Relaxed structures from a DFT study of these cases:
- an O vacancy with added H near the interface of Al2O3 on GaN(0001)
- an O vacancy near the interface of Al2O3 on GaN(0001)

They can include metastable forms and reference structures, such as a clean host or a free molecule. Learned potentials proposed many of the starting structures, and made any amorphous part.

A periodic cell (Al52Ga75H5N75O78, charge +3), relaxed in r2SCAN:
285
Lattice="11.4785 0 0 -0.4415 11.47 0 -0.3313 -0.3754 23.6772" pbc="T T T"
N 7.853 5.506 0.037
N 0.796 10.094 0.035
N 8.737 2.463 0.115
N 2.524 4.021 0.091
N 10.951 4.797 0.126
N 6.539 0.177 0.236
N 0.338 1.693 0.191
N 4.747 6.276 0.163
N 6.956 8.561 0.155
N 3.898 9.371 0.195
N 1.683 7.072 0.259
N 10.039 7.842 0.309
N 9.153 10.894 0.299
Ga 5.162 1.49 0.672
Ga 2.158 2.204 0.703
Ga 7.356 3.745 0.677
Ga 10.477 3.014 0.763
Ga 4.314 4.479 0.754
Ga 1.22 5.255 0.807
Ga 9.571 6.009 0.807
Ga 6.553 6.757 0.776
Ga 3.479 7.577 0.828
Ga 0.342 8.365 0.837
Ga 5.666 9.834 0.832
Ga 2.542 10.637 0.751
Ga 10.969 11.344 0.8
Ga 8.299 0.738 0.858
Ga 8.677 9.09 0.898
N 5.194 1.44 2.665
N 2.122 2.203 2.674
N 10.514 2.971 2.718
N 7.406 3.731 2.682
N 4.317 4.494 2.721
N 1.235 5.267 2.748
N 6.537 6.788 2.744
N 2.549 10.623 2.716
N 10.963 11.373 2.745
N 8.296 0.69 2.787
N 9.618 6.015 2.762
N 3.447 7.563 2.77
N 0.362 8.332 2.775
N 8.726 9.09 2.823
N 5.656 9.852 2.773
Ga 3.441 0.937 3.338
Ga 5.649 3.211 3.322
Ga 2.555 3.977 3.35
Ga 6.516 0.183 3.364
Ga 0.365 1.697 3.351
Ga 8.742 2.482 3.359
Ga 10.952 4.746 3.376
Ga 7.848 5.499 3.361
Ga 4.772 6.273 3.364
Ga 1.679 7.044 3.392
Ga 10.068 7.804 3.385
Ga 6.963 8.567 3.412
Ga 3.877 9.359 3.374
Ga 0.805 10.112 3.401
Ga 9.191 10.883 3.396
N 6.534 0.166 5.324
N 3.441 0.927 5.307
N 0.368 1.684 5.319
N 8.766 2.454 5.323
N 5.658 3.206 5.292
N 2.554 3.975 5.317
N 10.966 4.738 5.337
N 7.867 5.508 5.334
N 4.778 6.282 5.343
N 10.081 7.802 5.348
N 3.885 9.351 5.34
N 1.679 7.034 5.352
N 6.983 8.575 5.375
N 0.803 10.097 5.353
N 9.205 10.866 5.356
Ga 8.307 0.666 5.944
Ga 5.202 1.428 5.938
Ga 7.425 3.71 5.915
Ga 4.326 4.474 5.902
Ga 9.647 6.014 5.941
Ga 6.552 6.785 5.95
Ga 3.44 7.565 5.941
Ga -0.066 -0.091 5.982
Ga 2.123 2.193 5.961
Ga 10.533 2.954 5.964
Ga 1.244 5.248 5.976
Ga 0.362 8.316 5.979
Ga 8.769 9.081 5.97
Ga 5.652 9.861 5.956
Ga 2.558 10.626 5.969
N 8.315 0.637 7.907
N 5.2 1.417 7.901
N 2.127 2.192 7.935
N 10.554 2.942 7.939
N 7.442 3.691 7.874
N 4.329 4.471 7.863
N 9.665 6.004 7.907
N 3.438 7.569 7.92
N 0.367 8.303 7.949
N 5.661 9.858 7.936
N 2.554 10.619 7.935
N -0.043 -0.108 7.951
N 1.248 5.246 7.968
N 6.574 6.791 7.969
N 8.791 9.07 7.955
Ga 4.751 6.256 8.402
Ga 8.78 2.412 8.5
Ga 5.663 3.2 8.466
Ga 2.584 3.961 8.547
Ga 7.923 5.452 8.452
Ga 7.014 8.628 8.498
Ga 3.883 9.368 8.528
Ga 6.542 0.185 8.556
Ga 3.442 0.924 8.577
Ga 0.387 1.66 8.608
Ga 10.951 4.729 8.584
Ga 1.678 7.038 8.561
Ga 10.102 7.766 8.582
Ga 0.813 10.07 8.612
Ga 9.23 10.875 8.558
N 8.79 2.401 10.44
N 5.679 3.218 10.403
N 4.787 6.275 10.376
N 6.525 0.198 10.524
N 3.422 0.925 10.549
N 2.624 3.977 10.534
N 7.895 5.45 10.452
N 3.88 9.379 10.502
N 9.256 10.871 10.51
N 0.396 1.639 10.613
N 10.918 4.737 10.589
Ga 6.592 6.77 10.599
N 1.718 7.023 10.583
N 10.111 7.724 10.559
N 7.024 8.602 10.593
N 0.826 10.002 10.595
Ga 3.492 7.588 10.943
Ga 7.451 3.647 10.978
Ga 4.412 4.489 11.03
Ga 5.181 1.486 11.139
Ga 10.511 2.905 11.106
Ga 1.26 5.221 11.086
Ga 8.863 9.106 11.079
Ga 5.642 9.901 11.112
Ga 8.326 0.64 11.169
Ga 2.152 2.216 11.233
Ga 2.545 10.628 11.213
Ga -0.028 -0.17 11.26
Ga 9.561 6.002 11.262
Ga 0.373 8.229 11.297
H 4.955 6.713 12.401
H 8.373 0.595 12.705
O 7.439 3.322 12.818
O 4.32 7.359 12.764
O 4.886 1.938 12.918
O 4.977 4.778 12.867
O 1.157 5.13 12.925
O 9.253 9.072 12.91
O 5.335 9.917 12.949
O 10.423 2.962 13.041
O 1.859 2.532 13.083
O 8.824 6.195 13.114
O -0.156 10.876 13.08
O 2.601 10.887 13.108
O 0.276 7.924 13.249
Al 5.798 3.269 13.595
Al 8.81 2.838 13.847
Al 0.465 3.666 13.766
Al 8.534 7.798 13.794
Al 4.179 10.916 13.942
Al 5.213 8.442 14.031
Al 10.779 9.406 14.031
Al 4.123 5.68 14.175
Al 0.825 6.437 14.159
Al 1.639 -0.117 14.307
Al 2.786 2.601 14.613
O 7.045 8.51 14.632
O 11.026 5.123 14.687
O 2.587 6.375 14.679
O 8.631 1.307 14.754
O 5.511 0.462 15.024
O 3.984 3.978 15.005
Al 9.242 5.647 14.957
O 5.206 6.835 14.993
O 9.671 7.545 15.134
O 4.185 9.439 15.058
O 0.405 0.91 15.175
O 3.03 0.928 15.216
O 6.514 2.979 15.209
O 8.881 3.932 15.177
O 0.766 9.819 15.229
O 9.486 10.26 15.201
Al 10.15 0.537 15.389
O 1.289 3.304 15.393
Al 7.002 1.173 15.58
O 7.529 5.872 15.735
Al 7.978 9.652 15.882
Al 6.552 7.267 16.167
Al 7.39 4.155 16.329
O 0.711 6.523 16.29
Al 2.426 6.592 16.443
Al 4.496 0.91 16.507
Al -0.14 4.996 16.488
O 7.207 11.054 16.514
Al 0.593 2.034 16.675
Al 4.305 4.079 16.789
Al 4.026 9.209 16.789
O 10.304 1.47 16.857
O 9.788 5.782 16.948
O 2.514 8.284 16.874
Al 0.967 9.265 16.884
Al 9.644 7.575 17.036
O 7.96 8.26 16.973
O 6.168 1.461 17.196
O 3.805 2.456 17.232
O 5.311 8.038 17.311
O 5.89 4.567 17.404
O 3.163 5.324 17.398
O 10.785 8.899 17.401
O -0.016 3.598 17.527
O 3.95 10.838 17.469
O 8.468 3.811 17.775
Al 7.137 0.348 18.064
O 1.516 1.44 18.113
Al 9.518 2.459 18.055
O 1.535 9.938 18.473
O 8.476 1.171 18.748
Al 9.05 5.341 18.692
O 9.674 7.23 18.938
Al 3.279 2.367 18.957
Al 5.061 7.694 19.066
Al 10.267 9.35 19.089
Al 1.516 0.042 19.236
O 5.889 10.796 19.241
O 2.115 3.728 19.315
Al 5.868 4.665 19.269
O 1.591 6.683 19.325
O 3.725 8.85 19.32
O 8.662 10.12 19.306
O -0.648 11.062 19.281
Al 0.286 3.507 19.409
Al 2.874 5.377 19.382
O 4.604 6.037 19.411
Al 4.075 10.704 19.393
O 10.542 2.22 19.508
O 10.673 4.981 19.478
O 3.38 0.657 19.603
Al 1.909 8.489 19.609
Al 9.843 0.518 19.694
O 4.781 3.281 19.657
O 7.53 5.226 19.703
Al -0.249 6.698 19.831
O 6.495 8.107 19.915
Al 7.106 9.702 19.876
O 0.083 8.533 20.053
O 1.56 -0.252 21.138
O 6.722 2.107 21.332
O 0.531 3.651 21.309
O 2.994 5.195 21.293
O 3.946 10.631 21.31
O 9.302 0.634 21.413
O 2.031 8.662 21.426
O 5.781 4.794 21.489
O 3.387 2.321 21.562
Al 5.224 2.943 21.567
O 8.952 3.87 21.584
O 10.768 6.352 21.564
O 7.236 9.768 21.637
Al 3.145 0.489 21.694
Al 7.596 5.145 21.659
O 8.012 6.938 21.725
O 4.811 7.669 21.715
O 10.017 9.281 21.743
Al 0.463 9.61 21.77
Al 8.333 2.147 21.907
Al 2.222 3.677 21.888
Al 10.594 4.54 21.923
Al 6.621 8.081 21.897
Al 4.453 5.921 21.979
Al 3.641 9.018 22.026
Al 9.612 7.55 22.167
Al 8.755 10.49 22.164
H -0.011 1.294 22.846
H 6.251 -0.23 22.893
H 1.352 6.721 22.916
N 5.26 2.876 23.65
N 3.092 0.52 23.654

A periodic cell (Al52Ga75H5N75O78, charge +3), relaxed in r2SCAN:
285
Lattice="11.4785 0 0 -0.4415 11.47 0 -0.3313 -0.3754 23.6772" pbc="T T T"
N 3.406 0.876 -0.002
N 5.576 3.231 0.001
N 8.72 2.448 0.137
N 2.514 4.005 0.09
N 10.931 4.785 0.114
N 7.832 5.489 0.067
N 0.782 10.088 0.068
N 6.517 0.162 0.247
N 0.318 1.685 0.206
N 4.719 6.267 0.188
N 6.934 8.547 0.152
N 3.873 9.346 0.188
N 1.654 7.059 0.271
N 10.019 7.833 0.317
N 9.137 10.885 0.306
Ga 5.142 1.476 0.701
Ga 2.139 2.196 0.716
Ga 7.334 3.727 0.71
Ga 10.458 3.012 0.78
Ga 4.292 4.463 0.773
Ga 1.198 5.236 0.808
Ga 9.559 5.996 0.816
Ga 6.525 6.747 0.795
Ga 3.446 7.563 0.845
Ga 5.638 9.819 0.833
Ga 2.53 10.62 0.773
Ga 10.948 11.341 0.824
Ga 8.276 0.723 0.874
Ga 0.317 8.352 0.861
Ga 8.654 9.08 0.905
N 5.158 1.439 2.686
N 2.085 2.201 2.687
N 10.474 2.974 2.733
N 7.367 3.729 2.701
N 4.28 4.49 2.734
N 2.515 10.616 2.73
N 8.258 0.688 2.8
N 1.196 5.261 2.756
N 9.58 6.012 2.768
N 6.499 6.785 2.752
N 3.405 7.559 2.78
N 0.32 8.328 2.794
N 8.687 9.086 2.826
N 5.616 9.847 2.773
N 10.926 11.373 2.761
Ga 5.61 3.214 3.347
Ga 6.477 0.176 3.378
Ga 3.401 0.934 3.35
Ga 0.323 1.7 3.365
Ga 8.701 2.484 3.379
Ga 2.518 3.977 3.366
Ga 10.91 4.749 3.396
Ga 7.81 5.5 3.379
Ga 4.732 6.271 3.376
Ga 1.639 7.038 3.408
Ga 10.021 7.799 3.404
Ga 6.922 8.564 3.423
Ga 3.841 9.351 3.389
Ga 0.766 10.11 3.414
Ga 9.15 10.878 3.408
N 6.481 0.171 5.336
N 3.385 0.931 5.315
N 0.306 1.694 5.329
N 8.705 2.472 5.341
N 5.606 3.225 5.314
N 2.505 3.984 5.334
N 7.808 5.521 5.343
N 4.723 6.29 5.341
N 3.831 9.351 5.348
N 10.9 4.751 5.358
N 1.624 7.04 5.366
N 10.014 7.803 5.364
N 6.926 8.579 5.375
N 0.748 10.104 5.361
N 9.148 10.87 5.36
Ga 8.258 0.679 5.948
Ga 5.148 1.444 5.936
Ga 4.277 4.5 5.932
Ga 11.351 -0.085 5.985
Ga 2.065 2.199 5.963
Ga 10.472 2.966 5.984
Ga 7.371 3.737 5.954
Ga 1.182 5.253 5.985
Ga 9.571 6.02 5.983
Ga 6.489 6.793 5.976
Ga 3.393 7.563 5.959
Ga 0.296 8.321 5.982
Ga 8.7 9.088 5.989
Ga 5.598 9.859 5.969
Ga 2.507 10.624 5.973
N 11.357 -0.095 7.949
N 8.263 0.67 7.905
N 5.134 1.449 7.891
N 2.054 2.199 7.932
N 7.372 3.743 7.918
N 4.272 4.519 7.898
N 3.376 7.571 7.933
N 0.28 8.317 7.946
N 5.59 9.865 7.941
N 2.49 10.621 7.939
N 10.477 2.961 7.962
N 1.167 5.252 7.971
N 9.557 6.017 7.957
N 6.485 6.812 7.955
N 8.7 9.088 7.964
Ga 6.486 0.204 8.501
Ga 3.378 0.933 8.547
Ga 8.693 2.449 8.525
Ga 5.596 3.231 8.48
Ga 2.524 3.974 8.525
Ga 4.708 6.3 8.508
Ga 1.605 7.054 8.534
Ga 3.816 9.362 8.538
Ga 0.307 1.668 8.604
Ga 10.864 4.751 8.598
Ga 7.793 5.521 8.572
Ga 10.006 7.79 8.592
Ga 6.928 8.61 8.553
Ga 0.735 10.086 8.591
Ga 9.151 10.884 8.571
N 6.472 0.247 10.442
N 5.591 3.247 10.424
N 3.364 0.934 10.52
N 8.687 2.452 10.469
N 2.561 3.972 10.499
N 4.694 6.337 10.503
N 1.601 7.043 10.518
N 3.801 9.367 10.529
N 9.171 10.89 10.531
N 0.308 1.638 10.613
N 10.84 4.758 10.624
N 7.734 5.539 10.577
N 9.99 7.761 10.569
N 6.918 8.656 10.568
N 0.741 10.029 10.572
Ga 5.137 1.497 11.041
Ga 4.329 4.524 11.049
Ga 1.21 5.235 11.008
Ga 3.347 7.589 11.023
Ga 5.564 9.974 11.03
Ga 10.42 2.913 11.1
Ga 7.345 3.7 11.064
Ga 6.441 6.877 11.07
Ga 8.73 9.133 11.115
Ga 8.24 0.674 11.171
Ga 2.075 2.212 11.167
Ga 0.266 8.255 11.21
Ga 2.469 10.63 11.164
Ga -0.117 -0.177 11.279
Ga 9.467 6.03 11.293
H 8.238 0.582 12.705
O 4.898 1.722 12.927
O 7.289 3.272 12.876
O 4.983 4.732 12.865
O 1.364 5.11 12.858
O 5.305 10.337 12.869
O 1.805 2.47 13.036
O 10.366 2.937 13.038
O 3.39 7.311 12.991
O 8.944 9.017 12.971
O 2.53 10.894 13.037
O 6.147 7.404 13.136
O 0.168 7.899 13.146
O -0.292 10.764 13.108
O 8.848 6.16 13.168
Al 0.47 3.653 13.619
H 3.263 8.104 13.553
Al 4.53 0.097 13.72
Al 4.756 6.272 13.663
Al 5.612 3.21 13.756
Al 8.188 7.685 13.814
Al 8.719 2.898 13.87
Al 0.756 6.403 13.895
Al 5.627 9.036 13.953
Al 10.564 9.255 14.053
Al 1.144 11.178 14.261
O 11.068 5.101 14.44
Al 2.705 2.482 14.578
O 8.669 1.338 14.755
O 4.109 3.476 14.928
Al 9.437 5.709 14.934
O 7.051 8.706 15.011
O 4.277 9.141 14.986
O 5.603 0.365 15.093
O 3.148 0.804 15.073
O 9.605 7.687 15.075
O 0.525 0.874 15.199
O 8.852 4.061 15.151
O 0.789 9.678 15.21
Al 10.228 0.611 15.319
O 6.612 2.957 15.271
O 1.237 3.334 15.324
O 9.565 10.333 15.263
O 4.475 6.276 15.358
O 1.448 6.2 15.535
Al 7.066 1.169 15.648
O 7.541 6.048 15.839
Al 8.161 9.735 16.076
Al 0.302 4.874 16.206
Al 7.431 4.247 16.321
Al 3 6.488 16.295
Al 4.544 0.849 16.532
Al 6.753 7.476 16.465
O 10.317 5.856 16.632
O 7.327 11.124 16.63
Al 0.635 2.033 16.717
Al 4.368 3.977 16.652
Al 4.081 9.146 16.7
O 10.339 1.592 16.78
O 2.597 8.145 16.863
Al 1.071 9.171 16.858
Al 9.744 7.47 17.041
O 3.821 2.375 17.249
O 8.146 8.352 17.189
O 6.168 1.435 17.253
O 5.928 4.481 17.399
O 3.165 5.133 17.42
O 5.35 8.021 17.395
O -0.588 8.773 17.41
O 3.975 10.743 17.449
O 0.218 3.667 17.529
O 8.606 3.944 17.745
Al 9.546 2.496 18.035
Al 7.158 0.38 18.148
O 1.557 1.374 18.086
O 1.554 9.866 18.465
O 8.509 1.234 18.775
Al 9.029 5.242 18.927
O 9.649 6.963 18.852
Al 3.357 2.323 18.974
Al 10.365 9.429 19.027
Al 1.589 0.005 19.218
Al 5.846 4.599 19.237
Al 5.042 7.655 19.167
O -0.598 11.102 19.234
Al 2.882 5.303 19.348
O 1.573 6.606 19.314
O 8.728 10.121 19.305
O 5.923 10.754 19.265
O 10.604 2.21 19.443
Al 0.358 3.476 19.408
O 2.173 3.634 19.407
O 4.608 5.98 19.39
O 3.708 8.796 19.393
Al 4.097 10.636 19.404
O 3.415 0.597 19.586
O 10.67 4.864 19.604
Al 1.881 8.416 19.619
Al 9.889 0.548 19.701
O 4.827 3.214 19.689
O 7.474 5.13 19.783
Al -0.254 6.621 19.818
O 6.53 8.07 19.917
Al 7.167 9.657 19.864
O 0.028 8.455 19.994
O 1.576 -0.29 21.132
O 0.538 3.577 21.336
O 2.989 5.171 21.292
O 3.943 10.589 21.327
O 9.336 0.631 21.414
O 6.716 2.045 21.367
O 1.98 8.619 21.433
O 3.407 2.27 21.579
Al 5.231 2.907 21.608
O 8.932 3.839 21.599
O 5.748 4.753 21.565
O 10.766 6.337 21.564
O 7.283 9.731 21.623
Al 3.154 0.451 21.726
Al 7.554 5.104 21.738
O 8.016 6.901 21.732
O 4.806 7.631 21.687
O 10.05 9.273 21.762
Al 0.461 9.606 21.824
Al 8.325 2.121 21.938
Al 2.233 3.637 21.876
Al 10.598 4.504 21.892
Al 6.629 8.057 21.907
Al 4.43 5.885 22.013
Al 3.613 8.972 22.018
Al 9.617 7.531 22.177
Al 8.778 10.481 22.172
H 6.223 -0.23 22.903
H -0.033 1.296 22.862
H 1.317 6.711 22.928

A periodic cell (Al52Ga75H5N75O78, charge +3), relaxed in r2SCAN:
285
Lattice="11.4785 0 0 -0.4415 11.47 0 -0.3313 -0.3754 23.6772" pbc="T T T"
N 7.841 5.495 0.033
N 0.787 10.085 0.045
N 8.725 2.452 0.117
N 2.517 4.013 0.081
N 10.938 4.785 0.107
N 6.525 0.168 0.238
N 0.322 1.686 0.193
N 4.732 6.264 0.175
N 6.945 8.549 0.155
N 3.887 9.354 0.193
N 1.666 7.063 0.265
N 10.027 7.833 0.313
N 9.143 10.886 0.306
Ga 5.149 1.484 0.673
Ga 2.141 2.198 0.698
Ga 7.342 3.737 0.676
Ga 2.533 10.627 0.75
Ga 10.461 3.011 0.766
Ga 4.299 4.467 0.761
Ga 1.201 5.244 0.801
Ga 9.559 5.998 0.802
Ga 6.54 6.746 0.781
Ga 3.46 7.567 0.835
Ga 5.651 9.825 0.832
Ga 10.956 11.338 0.807
Ga 8.284 0.73 0.862
Ga 0.325 8.357 0.85
Ga 8.664 9.081 0.9
N 5.163 1.444 2.666
N 2.088 2.204 2.67
N 10.478 2.976 2.721
N 7.371 3.733 2.678
N 4.284 4.493 2.723
N 1.199 5.266 2.748
N 6.504 6.787 2.744
N 2.52 10.622 2.715
N 10.931 11.375 2.749
N 8.265 0.692 2.791
N 9.583 6.015 2.758
N 3.412 7.562 2.774
N 0.326 8.33 2.787
N 8.694 9.089 2.823
N 5.624 9.852 2.773
Ga 3.407 0.94 3.333
Ga 5.618 3.217 3.329
Ga 6.483 0.184 3.366
Ga 0.327 1.701 3.352
Ga 8.703 2.49 3.365
Ga 2.52 3.978 3.35
Ga 10.911 4.752 3.385
Ga 7.814 5.501 3.365
Ga 4.739 6.274 3.367
Ga 1.645 7.043 3.398
Ga 10.027 7.8 3.397
Ga 6.93 8.566 3.413
Ga 3.845 9.358 3.377
Ga 0.772 10.114 3.401
Ga 9.156 10.881 3.4
N 6.485 0.175 5.327
N 3.388 0.937 5.3
N 0.309 1.696 5.318
N 8.706 2.478 5.33
N 5.611 3.226 5.299
N 2.502 3.986 5.318
N 10.9 4.755 5.349
N 7.81 5.522 5.331
N 4.725 6.293 5.339
N 3.837 9.356 5.347
N 1.627 7.043 5.362
N 10.017 7.806 5.361
N 6.934 8.582 5.368
N 0.751 10.107 5.352
N 9.152 10.871 5.357
Ga 8.263 0.685 5.938
Ga 5.15 1.447 5.926
Ga 7.372 3.742 5.947
Ga 4.274 4.493 5.91
Ga 3.393 7.569 5.949
Ga 11.357 -0.081 5.979
Ga 2.066 2.203 5.953
Ga 10.474 2.968 5.971
Ga 1.182 5.253 5.972
Ga 9.57 6.022 5.978
Ga 6.497 6.797 5.962
Ga 0.298 8.326 5.973
Ga 8.704 9.09 5.99
Ga 5.611 9.863 5.958
Ga 2.507 10.634 5.959
N -0.113 -0.094 7.946
N 8.269 0.677 7.895
N 5.133 1.447 7.883
N 2.052 2.206 7.923
N 10.478 2.962 7.947
N 7.369 3.752 7.914
N 4.26 4.502 7.872
N 6.488 6.819 7.942
N 3.373 7.579 7.945
N 0.282 8.321 7.942
N 5.611 9.866 7.938
N 2.487 10.633 7.928
N 1.161 5.252 7.961
N 9.548 6.021 7.954
N 8.703 9.088 7.975
Ga 4.717 6.274 8.449
Ga 6.494 0.212 8.492
Ga 3.374 0.944 8.549
Ga 8.695 2.458 8.516
Ga 5.593 3.23 8.471
Ga 2.513 3.976 8.53
Ga 1.586 7.046 8.515
Ga 3.829 9.395 8.495
Ga 0.309 1.675 8.601
Ga 10.854 4.75 8.589
Ga 7.783 5.53 8.582
Ga 10.015 7.787 8.595
Ga 6.936 8.601 8.573
Ga 0.739 10.086 8.601
Ga 9.158 10.892 8.564
N 6.479 0.259 10.43
N 5.581 3.252 10.415
N 4.678 6.297 10.429
N 3.357 0.944 10.521
N 8.687 2.467 10.458
N 2.536 3.979 10.508
N 1.608 7.036 10.542
N 3.819 9.396 10.507
N 9.186 10.904 10.524
N 0.309 1.651 10.606
N 10.818 4.765 10.598
N 7.697 5.561 10.596
N 10.02 7.752 10.572
N 6.934 8.643 10.626
N 0.751 10.02 10.581
Ga 3.378 7.602 10.756
Ga 5.134 1.502 11.033
Ga 4.306 4.512 11.049
Ga 1.176 5.228 11.046
Ga 5.587 9.989 11.037
Ga 10.422 2.926 11.103
Ga 7.338 3.708 11.051
Ga 6.357 6.875 11.139
Ga 8.775 9.138 11.098
Ga 8.249 0.688 11.155
Ga 2.065 2.222 11.196
Ga 2.471 10.64 11.182
Ga -0.096 -0.159 11.276
Ga 9.449 6.032 11.278
Ga 0.288 8.249 11.278
H 8.249 0.613 12.689
O 4.905 1.732 12.919
O 7.284 3.287 12.863
O 4.902 4.703 12.878
O 1.19 5.105 12.878
O 5.406 7.426 12.908
O 9.217 9.089 12.932
O 5.328 10.364 12.86
O 10.349 2.95 13.032
O 2.572 10.931 13.039
O 1.789 2.497 13.06
O -0.185 10.862 13.102
O 8.807 6.202 13.173
O 0.285 7.921 13.207
Al 4.571 0.097 13.701
Al 5.618 3.207 13.743
Al 0.411 3.679 13.704
Al 8.709 2.845 13.847
Al 4.496 6.156 13.802
Al 8.559 7.799 13.834
Al 5.524 8.949 13.848
Al 0.968 6.447 14.065
Al 10.794 9.36 14.053
Al 1.66 -0.187 14.283
O 2.861 6.535 14.34
Al 2.694 2.537 14.593
O 11.042 5.104 14.596
O 8.668 1.292 14.745
O 7.118 8.576 14.735
O 4.112 3.537 14.965
Al 9.35 5.658 14.988
O 5.574 0.404 15.095
O 3.126 0.855 15.083
O 8.873 3.972 15.146
O 9.747 7.597 15.135
O 4.397 9.2 15.064
O 0.507 0.901 15.211
O 6.615 2.924 15.239
O 0.821 9.761 15.217
O 9.577 10.297 15.234
Al 10.224 0.58 15.341
O 1.256 3.347 15.377
O 5.204 6.397 15.451
Al 7.062 1.15 15.634
O 7.649 5.955 15.892
O 1.004 6.412 15.968
Al 8.112 9.713 15.968
H 5.416 5.653 16.058
Al 2.733 6.568 16.167
Al 7.455 4.156 16.316
Al 6.692 7.401 16.272
Al 0.094 4.921 16.353
Al 4.549 0.841 16.546
O 7.277 11.077 16.574
Al 0.612 2.02 16.726
Al 4.282 3.888 16.718
Al 4.137 9.167 16.741
O 10.322 1.513 16.821
O 2.634 8.207 16.842
O 10.03 5.764 16.894
Al 1.085 9.186 16.862
Al 9.737 7.53 17.031
O 8.097 8.325 17.038
O 6.188 1.44 17.249
O 3.199 5.227 17.236
O 3.788 2.319 17.3
O 5.874 4.492 17.313
O 5.434 8.075 17.394
O -0.574 8.809 17.406
O 0.091 3.612 17.541
O 3.985 10.769 17.477
O 8.531 3.824 17.753
Al 7.161 0.342 18.122
O 1.511 1.388 18.134
Al 9.54 2.446 18.064
O 1.584 9.879 18.469
Al 9.105 5.324 18.681
O 8.512 1.167 18.776
O 9.691 7.159 18.914
Al 3.34 2.328 19.039
Al 5.081 7.669 19.111
Al 10.316 9.335 19.06
Al 1.553 -0.011 19.227
Al 5.884 4.638 19.206
O 2.166 3.702 19.307
Al 2.888 5.355 19.328
O 4.613 5.994 19.32
O 1.595 6.642 19.304
O 8.701 10.089 19.302
O 5.918 10.757 19.267
O -0.617 11.034 19.254
Al 0.331 3.488 19.402
O 3.741 8.8 19.379
Al 4.097 10.643 19.407
O 10.586 2.198 19.491
O 10.682 4.933 19.525
O 3.405 0.597 19.613
Al 1.921 8.441 19.62
Al 9.889 0.502 19.704
O 4.844 3.247 19.652
O 7.537 5.201 19.661
Al -0.234 6.661 19.834
O 6.526 8.069 19.947
Al 7.148 9.66 19.88
O 0.087 8.495 20.051
O 1.571 -0.292 21.132
O 6.728 2.069 21.339
O 0.553 3.628 21.302
O 3.019 5.178 21.267
O 3.958 10.597 21.328
O 9.332 0.619 21.417
O 2.023 8.62 21.439
O 3.392 2.301 21.514
O 5.788 4.786 21.489
Al 5.248 2.934 21.567
O 8.947 3.849 21.573
Al 7.597 5.129 21.648
O 10.782 6.34 21.569
O 7.263 9.744 21.639
Al 3.154 0.456 21.691
O 8.026 6.912 21.724
O 4.816 7.632 21.707
O 10.033 9.266 21.753
Al 0.466 9.583 21.782
Al 8.339 2.126 21.911
Al 2.237 3.669 21.878
Al 10.599 4.52 21.892
Al 6.632 8.059 21.904
Al 4.456 5.894 22.001
Al 3.64 8.981 22.024
Al 9.621 7.533 22.171
Al 8.771 10.475 22.172
H -0.033 1.288 22.849
H 6.235 -0.237 22.894
H 1.329 6.72 22.922
N 3.081 0.514 23.648
N 5.246 2.868 23.641
